Relaxed point defects in KLiZnTe2 (I-4m2)

Each is one defect in a periodic cell, named by the atoms that it adds and removes. Nearby atoms may have rearranged, and its site needn't be the most stable one. Unless it was free, the lattice is the bulk crystal's, which may come from another functional.

One Zn vacancy (K12Li12Te24Zn11), relaxed in r2SCAN:
59
Lattice="8.7695 -8.7695 0 -2.1924 -10.9619 -7.465 -4.3848 30.6934 0" pbc="T T T"
K -2.152 2.273 -7.457
K 2.179 2.336 -7.429
K -2.22 6.567 -7.416
K 2.196 6.65 -7.44
K -2.274 10.903 -7.337
K -2.315 15.409 -7.327
Te 0.08 4.642 -5.617
Te 4.28 -8.917 -5.454
Te 4.357 -13.171 -5.401
Te 4.373 -4.411 -5.392
Te 0.04 13.159 -5.448
Te 0.017 -8.748 -5.272
Te 0.003 -4.205 -5.297
Te 4.225 -0.008 -5.27
Te -0.003 8.876 -5.332
Te -4.402 13.127 -5.311
Te -4.423 17.588 -5.28
Te -0.27 0.463 -4.702
Li -2.012 4.365 -4.024
Zn 4.441 -6.684 -3.933
Zn 0.03 6.581 -3.869
Li 6.539 -13.144 -3.771
Li -2.158 13.118 -3.799
Zn 0.03 15.331 -3.82
Li 6.194 -9.153 -3.732
Zn 0.041 -6.536 -3.732
Li 2.218 -4.359 -3.732
Zn 4.348 -2.23 -3.732
Li 2.014 4.207 -3.732
Zn 4.351 6.544 -3.732
Li -2.227 8.735 -3.732
Li 2.156 8.804 -3.666
Zn 0.033 10.995 -3.732
Li 2.189 13.151 -3.732
Li -2.21 17.522 -3.732
Zn -0.12 19.612 -3.732
Li -2.182 21.886 -3.694
Zn 4.389 2.223 -3.596
Zn -4.401 19.762 -3.645
Zn -0.107 -2.136 -3.532
Li 2.172 0.18 -3.441
Te 7.04 -6.847 -2.763
Te 6.569 -2.352 -2.195
Te 2.165 6.56 -2.154
Te -2.144 15.309 -2.185
Te 2.214 15.364 -2.193
Te -2.013 24.119 -2.168
Te 2.166 -2.204 -2.073
Te -2.086 10.959 -2.133
Te -2.209 19.704 -2.064
Te 2.198 11.001 -2.017
Te 2.045 19.627 -2.011
Te 2.449 2.272 -1.848
K 4.447 8.647 -0.138
K -0.059 8.688 -0.128
K 0.081 0.04 -0.007
K 4.374 -0.028 -0.049
K 0.144 4.372 -0.036
K 4.457 4.389 -0.025
